Relaxed structures from a DFT study of GaEt3 adsorbed on β-Si3N4(0001) with 6.0 OH and 6.0 NH per nm²

They can include metastable forms and reference structures, such as a clean host or a free molecule. Learned potentials proposed many of the starting structures, and made any amorphous part.

A slab (C6GaH51N60O9Si45), relaxed in r2SCAN+rVV10 with the first 60 atoms held:
172
Lattice="13.1581 0 0 -6.5791 11.3953 0 0 0 29" pbc="T T F"
H 10.907 0.976 5
H 6.859 1.361 5
H 1.971 1.461 5
H 4.328 4.775 5
H 0.28 5.159 5
H 8.55 5.26 5
H -2.251 8.573 5
H 6.859 8.957 5
H 1.971 9.058 5
H 4.546 1.866 5.36
H -0.657 2.727 5.36
H 9.268 3.005 5.359
H -2.033 5.664 5.36
H 5.922 6.525 5.36
H 2.689 6.803 5.359
H 4.546 9.463 5.36
H -0.657 10.323 5.36
H -3.89 10.602 5.359
N 8.772 0 6.197
Si 10.487 0.212 6.197
Si 7.731 1.379 6.197
Si 1.52 2.207 6.197
N -0.203 2.392 6.197
N 4.609 2.426 6.197
N 8.752 2.779 6.197
N 2.193 3.798 6.197
Si 3.908 4.011 6.197
Si 1.152 5.177 6.197
Si 8.099 6.006 6.197
N -1.97 6.225 6.197
N 6.376 6.191 6.197
N 2.173 6.577 6.197
N -4.386 7.597 6.197
Si -2.672 7.809 6.197
Si 7.731 8.975 6.197
Si 1.52 9.804 6.197
N -0.203 9.989 6.197
N 4.609 10.023 6.197
N -4.406 10.375 6.197
N 4.386 0 7.649
N 10.985 1.02 7.649
N 1.97 1.372 7.649
N 6.782 1.406 7.649
Si 5.059 1.591 7.649
Si -1.152 2.42 7.649
Si 9.251 3.586 7.649
N -2.193 3.799 7.649
N 4.406 4.818 7.649
N 0.203 5.205 7.649
N 8.549 5.171 7.649
Si -1.52 5.389 7.649
Si 5.427 6.218 7.649
Si 2.672 7.384 7.649
N 4.386 7.597 7.649
N -2.173 8.617 7.649
N 1.97 8.969 7.649
N 6.782 9.003 7.649
Si 5.059 9.188 7.649
Si -1.152 10.017 7.649
Si -3.908 11.183 7.649
N 8.771 0.001 9.125
Si 10.493 0.196 9.099
Si 7.739 1.392 9.098
Si 1.505 2.209 9.097
N -0.221 2.394 9.099
N 4.614 2.409 9.104
N 8.765 2.79 9.099
N 2.193 3.798 9.112
Si 3.911 3.999 9.098
Si 1.162 5.19 9.095
Si 8.084 6.009 9.095
N -1.966 6.209 9.097
N 6.357 6.191 9.102
N 2.188 6.591 9.101
N -4.387 7.598 9.114
Si -2.667 7.796 9.097
Si 7.739 8.988 9.099
Si 1.505 9.806 9.099
N -0.221 9.998 9.101
N 4.612 10.002 9.102
N -4.392 10.389 9.101
N 10.993 0.991 10.549
N 1.945 1.377 10.548
N 0.22 5.226 10.542
N 8.535 5.177 10.539
N -2.163 8.595 10.546
N 6.799 9.025 10.55
N 6.799 1.434 10.556
Si 5.075 1.59 10.567
Si -1.167 2.402 10.561
Si 9.249 3.608 10.559
N 4.411 4.792 10.551
Si -1.499 5.385 10.557
Si 5.423 6.194 10.575
Si 2.669 7.403 10.566
N 1.948 8.976 10.551
Si 5.08 9.179 10.567
Si -1.166 10.004 10.565
Si -3.917 11.199 10.568
N 4.385 0.004 10.67
N -2.19 3.797 10.655
N 4.391 7.59 10.671
Si 10.476 0.221 12.021
Si 7.748 1.364 12.006
Si 1.528 2.218 12.01
N -0.173 2.417 11.968
N 4.581 2.451 11.994
N 8.769 2.734 11.965
Si 3.881 4.029 12.017
Si 1.148 5.157 12.008
Si 8.133 6.017 12.007
N -2 6.242 11.961
N 6.433 6.181 11.965
N 2.171 6.534 11.969
Si -2.682 7.814 12.009
Si 7.731 8.952 12.018
Si 1.535 9.813 12.019
N -0.164 10.017 11.963
N 4.565 10.039 11.969
N -4.407 10.333 11.973
N 2.186 3.796 12.113
N -4.379 7.6 12.122
N 8.773 0.003 12.169
H 4.068 1.835 12.631
H 9.537 2.653 12.631
H -0.475 3.133 12.629
H -2.47 5.627 12.626
H 2.933 6.449 12.641
H 4.122 9.418 12.646
H 6.077 6.792 12.696
H -3.649 10.259 12.653
H -0.511 10.659 12.672
H 5.952 1.981 13.095
H 11.863 1.406 13.227
H 1.877 0.466 13.3
O 10.946 1.095 13.312
O 2.061 1.417 13.325
O 6.722 1.398 13.299
H 8.504 4.283 13.319
O 4.247 4.913 13.336
O 0.172 5.104 13.315
O 8.728 5.223 13.305
H -0.554 5.746 13.256
H 1.854 8.031 13.25
O -2.249 8.647 13.336
O 6.765 8.903 13.331
O 2.05 8.979 13.323
H 6.052 9.557 13.296
H -1.325 8.927 13.368
H 5.174 4.987 13.587
H 4.285 0.063 14.096
H 6.711 4.11 14.366
H -0.319 10.126 15.02
H 9.202 1.88 15.096
H 2.722 10.727 15.115
C -2.265 11.125 15.142
H -2.884 10.227 15.207
H 4.763 2.794 15.295
C 6.469 4.12 15.436
Ga 6.786 1.198 15.568
H 5.91 5.041 15.639
C -0.825 10.903 15.608
H 3.827 0.518 15.719
C 5.718 2.852 15.831
C 8.731 1.289 15.89
H 7.428 4.212 15.95
C 2.851 11.33 16.016
H 10.506 0.039 16.19
H -0.823 10.52 16.634
H 8.878 1.876 16.805
H 2.44 10.747 16.844
H 5.445 2.899 16.892

A slab (C6GaH51N60O9Si45), relaxed in r2SCAN+rVV10 with the first 60 atoms held:
172
Lattice="13.1581 0 0 -6.5791 11.3953 0 0 0 29" pbc="T T F"
H 10.907 0.976 5
H 6.859 1.361 5
H 1.971 1.461 5
H 4.328 4.775 5
H 0.28 5.159 5
H 8.55 5.26 5
H -2.251 8.573 5
H 6.859 8.957 5
H 1.971 9.058 5
H 4.546 1.866 5.36
H -0.657 2.727 5.36
H 9.268 3.005 5.359
H -2.033 5.664 5.36
H 5.922 6.525 5.36
H 2.689 6.803 5.359
H 4.546 9.463 5.36
H -0.657 10.323 5.36
H -3.89 10.602 5.359
N 8.772 0 6.197
Si 10.487 0.212 6.197
Si 7.731 1.379 6.197
Si 1.52 2.207 6.197
N -0.203 2.392 6.197
N 4.609 2.426 6.197
N 8.752 2.779 6.197
N 2.193 3.798 6.197
Si 3.908 4.011 6.197
Si 1.152 5.177 6.197
Si 8.099 6.006 6.197
N -1.97 6.225 6.197
N 6.376 6.191 6.197
N 2.173 6.577 6.197
N -4.386 7.597 6.197
Si -2.672 7.809 6.197
Si 7.731 8.975 6.197
Si 1.52 9.804 6.197
N -0.203 9.989 6.197
N 4.609 10.023 6.197
N -4.406 10.375 6.197
N 4.386 0 7.649
N 10.985 1.02 7.649
N 1.97 1.372 7.649
N 6.782 1.406 7.649
Si 5.059 1.591 7.649
Si -1.152 2.42 7.649
Si 9.251 3.586 7.649
N -2.193 3.799 7.649
N 4.406 4.818 7.649
N 0.203 5.205 7.649
N 8.549 5.171 7.649
Si -1.52 5.389 7.649
Si 5.427 6.218 7.649
Si 2.672 7.384 7.649
N 4.386 7.597 7.649
N -2.173 8.617 7.649
N 1.97 8.969 7.649
N 6.782 9.003 7.649
Si 5.059 9.188 7.649
Si -1.152 10.017 7.649
Si -3.908 11.183 7.649
N 8.771 -0.001 9.113
Si 10.491 0.198 9.096
Si 7.74 1.389 9.096
Si 1.504 2.208 9.098
N -0.22 2.396 9.1
N 4.61 2.407 9.101
N 8.764 2.79 9.097
N 2.193 3.797 9.124
Si 3.913 3.997 9.099
Si 1.162 5.191 9.099
Si 8.083 6.009 9.096
N -1.963 6.208 9.1
N 6.357 6.197 9.101
N 2.19 6.589 9.101
N -4.386 7.598 9.114
Si -2.666 7.795 9.097
Si 7.739 8.986 9.098
Si 1.504 9.806 9.098
N -0.222 9.994 9.101
N 4.616 10.007 9.102
N -4.394 10.389 9.103
N 10.987 1.002 10.541
N 6.795 1.426 10.544
N 4.411 4.797 10.55
N 0.224 5.226 10.549
N 8.524 5.175 10.542
N -2.165 8.593 10.549
N 1.942 8.972 10.549
N 1.941 1.374 10.555
Si 5.077 1.586 10.564
Si -1.168 2.405 10.562
Si 9.245 3.606 10.557
Si -1.497 5.384 10.561
Si 5.413 6.207 10.566
Si 2.668 7.406 10.567
N 6.802 9.024 10.551
Si 5.081 9.196 10.574
Si -1.162 10 10.568
Si -3.914 11.198 10.568
N -2.192 3.8 10.658
N 4.389 7.605 10.672
N -2.195 11.392 10.669
Si 10.458 0.237 12.008
Si 7.731 1.367 12.007
Si 1.529 2.231 12.006
N -0.168 2.421 11.965
N 4.568 2.449 11.962
N 8.751 2.743 11.96
Si 3.894 4.022 12.019
Si 1.149 5.164 12.021
Si 8.119 6.012 12.009
N -2.008 6.238 11.968
N 6.415 6.211 11.968
N 2.18 6.532 11.97
Si -2.685 7.811 12.012
Si 7.73 8.944 12.016
Si 1.537 9.816 12.016
N -0.168 10.008 11.974
N 4.586 10.073 11.971
N -4.412 10.338 11.991
N 8.764 0.003 12.116
N -4.381 7.592 12.118
N 2.193 3.8 12.167
H 9.517 2.648 12.627
H -0.492 3.108 12.645
H -2.474 5.619 12.63
H 2.941 6.456 12.644
H 6.111 6.919 12.637
H -3.626 10.208 12.633
H 4.183 1.828 12.671
H 4.183 9.456 12.675
H -0.482 10.702 12.654
H 1.895 0.379 13.12
H 5.278 5.194 13.245
H -0.567 5.773 13.231
O 10.829 1.15 13.309
O 2.027 1.338 13.303
O 6.796 1.323 13.335
H 8.453 4.244 13.257
O 4.36 4.887 13.32
O 0.159 5.134 13.314
O 8.649 5.193 13.316
H 1.861 8.059 13.292
O -2.255 8.672 13.327
O 6.773 8.829 13.33
H -1.339 8.987 13.299
O 2.07 9.004 13.327
H 11.761 1.391 13.38
H 6.093 1.984 13.372
H 6.157 9.558 13.469
H -2.191 11.277 14.113
H 12.92 0.017 14.28
H 4.585 2.267 15.012
H 0.394 3.294 15.114
H 2.551 4.649 15.103
C 4.668 0.083 15.157
H -0.824 11.38 15.219
H -4.812 10.37 15.377
C 6.368 11.247 15.364
Ga 2.179 1.529 15.583
C 4.158 1.451 15.61
H 5.803 10.328 15.563
H -2.355 10.672 15.744
H 12.383 0.674 15.812
C 1.149 3.181 15.901
C -5.347 11.2 15.854
C 1.978 4.461 16.012
H 1.356 5.342 16.196
H 4.495 1.651 16.633
H 0.575 3.021 16.822
H 2.701 4.395 16.83
H -5.327 10.977 16.927

A slab (C6GaH51N60O9Si45), relaxed in r2SCAN+rVV10 with the first 60 atoms held:
172
Lattice="13.1581 0 0 -6.5791 11.3953 0 0 0 29" pbc="T T F"
H 10.907 0.976 5
H 6.859 1.361 5
H 1.971 1.461 5
H 4.328 4.775 5
H 0.28 5.159 5
H 8.55 5.26 5
H -2.251 8.573 5
H 6.859 8.957 5
H 1.971 9.058 5
H 4.546 1.866 5.36
H -0.657 2.727 5.36
H 9.268 3.005 5.359
H -2.033 5.664 5.36
H 5.922 6.525 5.36
H 2.689 6.803 5.359
H 4.546 9.463 5.36
H -0.657 10.323 5.36
H -3.89 10.602 5.359
N 8.772 0 6.197
Si 10.487 0.212 6.197
Si 7.731 1.379 6.197
Si 1.52 2.207 6.197
N -0.203 2.392 6.197
N 4.609 2.426 6.197
N 8.752 2.779 6.197
N 2.193 3.798 6.197
Si 3.908 4.011 6.197
Si 1.152 5.177 6.197
Si 8.099 6.006 6.197
N -1.97 6.225 6.197
N 6.376 6.191 6.197
N 2.173 6.577 6.197
N -4.386 7.597 6.197
Si -2.672 7.809 6.197
Si 7.731 8.975 6.197
Si 1.52 9.804 6.197
N -0.203 9.989 6.197
N 4.609 10.023 6.197
N -4.406 10.375 6.197
N 4.386 0 7.649
N 10.985 1.02 7.649
N 1.97 1.372 7.649
N 6.782 1.406 7.649
Si 5.059 1.591 7.649
Si -1.152 2.42 7.649
Si 9.251 3.586 7.649
N -2.193 3.799 7.649
N 4.406 4.818 7.649
N 0.203 5.205 7.649
N 8.549 5.171 7.649
Si -1.52 5.389 7.649
Si 5.427 6.218 7.649
Si 2.672 7.384 7.649
N 4.386 7.597 7.649
N -2.173 8.617 7.649
N 1.97 8.969 7.649
N 6.782 9.003 7.649
Si 5.059 9.188 7.649
Si -1.152 10.017 7.649
Si -3.908 11.183 7.649
N 8.773 0.003 9.115
Si 10.492 0.2 9.099
Si 7.739 1.39 9.101
Si 1.504 2.209 9.1
N -0.221 2.402 9.101
N 4.613 2.405 9.102
N 8.768 2.79 9.099
N 2.192 3.799 9.126
Si 3.915 3.992 9.098
Si 1.162 5.191 9.095
Si 8.083 6.006 9.096
N -1.966 6.21 9.104
N 6.358 6.19 9.099
N 2.187 6.589 9.099
N 8.768 7.595 9.112
Si -2.672 7.8 9.099
Si 7.739 8.988 9.096
Si 1.509 9.808 9.097
N -0.219 9.987 9.099
N 4.617 10.008 9.098
N -4.396 10.389 9.1
N 4.415 4.788 10.549
N 8.524 5.17 10.546
N 1.977 8.984 10.539
N 6.8 9.023 10.545
N 11 0.995 10.55
N 1.943 1.378 10.553
N 6.801 1.427 10.553
Si 5.082 1.578 10.568
Si -1.165 2.406 10.566
Si 9.241 3.596 10.567
N 0.219 5.235 10.552
Si -1.506 5.388 10.564
Si 5.412 6.198 10.56
Si 2.674 7.411 10.556
N -2.184 8.599 10.553
Si 5.081 9.184 10.56
Si -1.156 9.996 10.568
Si -3.911 11.201 10.564
N -2.194 3.802 10.669
N 4.393 7.595 10.655
N -2.193 11.388 10.659
N -0.134 9.982 11.926
Si 10.479 0.216 12.018
Si 7.727 1.343 12.028
Si 1.536 2.217 12.021
N -0.163 2.425 11.966
N 4.564 2.439 11.967
N 8.756 2.725 11.969
Si 3.9 4.015 12.021
Si 1.176 5.165 11.995
Si 8.105 6.009 12.007
N -2.002 6.244 12
N 6.404 6.211 11.969
N 2.196 6.533 11.959
Si -2.694 7.83 12.015
Si 7.731 8.95 12.009
Si 1.547 9.812 12.012
N 4.581 10.036 11.969
N -4.405 10.328 11.969
N 8.766 7.585 12.114
N 2.207 11.392 12.137
N 2.195 3.802 12.17
H 9.515 2.65 12.646
H -2.54 5.624 12.61
H 2.961 6.458 12.629
H 6.105 6.929 12.628
H 4.112 9.418 12.631
H -3.65 10.263 12.649
H 4.137 1.817 12.652
H -0.504 3.086 12.662
H -0.598 10.264 12.781
H -0.646 5.777 13.031
H 5.288 5.198 13.224
H 1.844 0.441 13.263
O 10.929 1.06 13.336
O 2.046 1.388 13.33
H 11.85 1.353 13.323
H 6.066 1.985 13.309
H 8.462 4.249 13.279
O 4.372 4.886 13.314
O 0.134 5.211 13.275
O 8.639 5.202 13.319
H 1.845 8.057 13.303
O -2.253 8.763 13.281
O 6.759 8.901 13.319
O 2.076 8.998 13.326
H 6.03 9.54 13.255
O 6.78 1.333 13.351
H -2.212 3.907 14.085
H -1.898 8.325 14.07
H -0.303 7.688 14.932
H 2.668 5.879 15.047
H -1.806 6.726 15.052
H -0.254 2.749 15.241
H 2.693 3.328 15.177
C 10.936 3.684 15.161
H 10.352 2.767 15.284
Ga 0.23 5.249 15.491
C -0.839 6.94 15.533
H 10.381 4.499 15.632
C -0.803 3.573 15.716
C 2.166 5.334 15.855
C 2.822 3.967 16.053
H 3.897 4.047 16.241
H 2.309 5.956 16.747
H -0.84 3.312 16.779
H 2.379 3.435 16.9
C -1.073 7.469 16.95
H -1.664 8.389 16.976
H -0.125 7.683 17.449
H -1.6 6.734 17.563

A slab (C6GaH51N60O9Si45), relaxed in r2SCAN+rVV10 with the first 60 atoms held:
172
Lattice="13.1581 0 0 -6.5791 11.3953 0 0 0 29" pbc="T T F"
H 10.907 0.976 5
H 6.859 1.361 5
H 1.971 1.461 5
H 4.328 4.775 5
H 0.28 5.159 5
H 8.55 5.26 5
H -2.251 8.573 5
H 6.859 8.957 5
H 1.971 9.058 5
H 4.546 1.866 5.36
H -0.657 2.727 5.36
H 9.268 3.005 5.359
H -2.033 5.664 5.36
H 5.922 6.525 5.36
H 2.689 6.803 5.359
H 4.546 9.463 5.36
H -0.657 10.323 5.36
H -3.89 10.602 5.359
N 8.772 0 6.197
Si 10.487 0.212 6.197
Si 7.731 1.379 6.197
Si 1.52 2.207 6.197
N -0.203 2.392 6.197
N 4.609 2.426 6.197
N 8.752 2.779 6.197
N 2.193 3.798 6.197
Si 3.908 4.011 6.197
Si 1.152 5.177 6.197
Si 8.099 6.006 6.197
N -1.97 6.225 6.197
N 6.376 6.191 6.197
N 2.173 6.577 6.197
N -4.386 7.597 6.197
Si -2.672 7.809 6.197
Si 7.731 8.975 6.197
Si 1.52 9.804 6.197
N -0.203 9.989 6.197
N 4.609 10.023 6.197
N -4.406 10.375 6.197
N 4.386 0 7.649
N 10.985 1.02 7.649
N 1.97 1.372 7.649
N 6.782 1.406 7.649
Si 5.059 1.591 7.649
Si -1.152 2.42 7.649
Si 9.251 3.586 7.649
N -2.193 3.799 7.649
N 4.406 4.818 7.649
N 0.203 5.205 7.649
N 8.549 5.171 7.649
Si -1.52 5.389 7.649
Si 5.427 6.218 7.649
Si 2.672 7.384 7.649
N 4.386 7.597 7.649
N -2.173 8.617 7.649
N 1.97 8.969 7.649
N 6.782 9.003 7.649
Si 5.059 9.188 7.649
Si -1.152 10.017 7.649
Si -3.908 11.183 7.649
N 8.773 0.001 9.119
Si 10.493 0.2 9.1
Si 7.74 1.391 9.098
Si 1.507 2.212 9.099
N -0.22 2.395 9.104
N 4.614 2.41 9.098
N 8.769 2.791 9.101
N 2.193 3.801 9.11
Si 3.912 3.997 9.097
Si 1.16 5.189 9.097
Si 8.085 6.007 9.099
N -1.969 6.205 9.1
N 6.359 6.195 9.1
N 2.185 6.591 9.101
N -4.386 7.597 9.123
Si -2.665 7.795 9.099
Si 7.74 8.988 9.095
Si 1.503 9.807 9.097
N -0.222 9.995 9.1
N 4.611 10.004 9.1
N -4.399 10.391 9.1
N 6.799 1.427 10.547
N 4.417 4.793 10.546
N 0.218 5.228 10.546
N 8.528 5.175 10.55
N -2.166 8.592 10.548
N 1.944 8.975 10.549
N 6.792 9.01 10.543
N 11.004 0.987 10.555
N 1.952 1.386 10.55
Si 5.077 1.587 10.562
Si -1.155 2.399 10.574
Si 9.25 3.603 10.565
Si -1.502 5.387 10.566
Si 5.416 6.198 10.564
Si 2.66 7.402 10.567
Si 5.071 9.174 10.557
Si -1.173 10.005 10.561
Si -3.922 11.206 10.567
N 4.38 0.003 10.659
N -2.186 3.794 10.672
N 4.383 7.59 10.664
N -4.429 10.327 11.944
Si 10.471 0.216 12.021
Si 7.732 1.358 12.013
Si 1.55 2.218 12.022
N -0.159 2.396 11.991
N 4.574 2.446 11.966
N 8.76 2.731 11.969
Si 3.89 4.018 12.009
Si 1.152 5.161 12.01
Si 8.119 6.008 12.021
N -2.015 6.25 11.967
N 6.416 6.204 11.967
N 2.169 6.541 11.975
Si -2.688 7.829 12.021
Si 7.739 8.95 11.994
Si 1.526 9.817 12.011
N -0.174 10.024 11.964
N 4.568 10.024 11.981
N 2.193 3.808 12.102
N 2.195 11.393 12.135
N 8.769 7.594 12.166
H 4.124 1.827 12.64
H 9.527 2.639 12.635
H -0.457 3.123 12.643
H -2.466 5.63 12.641
H 4.052 9.408 12.615
H -0.482 10.731 12.631
H 2.927 6.462 12.653
H 6.085 6.877 12.656
H -3.776 10.406 12.718
H 5.92 9.531 13.046
H 11.841 1.4 13.245
H -1.303 9.001 13.245
O 10.927 1.081 13.325
O 6.757 1.315 13.32
O 2.162 1.473 13.333
H 6.034 1.96 13.258
H 8.453 4.228 13.252
O 4.321 4.864 13.333
O 0.176 5.098 13.317
H 5.244 5.155 13.327
O 8.647 5.176 13.32
H -0.541 5.751 13.277
H 1.871 8.055 13.281
O -2.219 8.691 13.32
O 6.687 8.945 13.269
O 2.045 9.008 13.324
H 1.7 0.754 13.787
H 4.401 7.487 14.016
H -6.218 11.393 14.712
H -4.602 10.705 15.044
C 4.213 7.58 15.093
H 4.214 9.754 15.113
H 7.499 6.653 15.245
H 3.138 7.429 15.239
H -3.481 7.961 15.292
C -5.614 10.839 15.449
Ga 6.688 9.045 15.52
H 4.723 6.737 15.568
C 4.713 8.922 15.625
C 7.69 7.417 16.007
C -3.963 7.593 16.199
H -3.468 6.655 16.472
H 1.474 1.215 16.646
H 4.431 9.024 16.679
C 1.022 0.225 16.762
H 7.232 7.025 16.923
H -3.742 8.315 16.99
H 0.022 0.372 17.176
H -4.972 11.085 17.512

The free adsorbate (C6GaH15), relaxed in r2SCAN+rVV10:
22
C6GaH15
Ga -0.006 0 0.045
C -0.162 2.952 -0.136
C -1.018 1.688 -0.047
H -0.767 3.863 -0.159
H 0.519 3.036 0.714
H 0.457 2.954 -1.036
H -1.713 1.628 -0.892
H -1.663 1.724 0.84
C 2.63 -1.328 0.315
C 1.953 0.041 0.261
H 2.451 -1.9 -0.598
H 3.714 -1.25 0.439
H 2.252 -1.93 1.143
H 2.172 0.616 1.169
H 2.365 0.646 -0.554
C -2.453 -1.629 -0.328
C -0.953 -1.726 -0.053
H -2.963 -1.033 0.433
H -2.654 -1.15 -1.289
H -2.937 -2.609 -0.349
H -0.458 -2.343 -0.812
H -0.768 -2.252 0.892
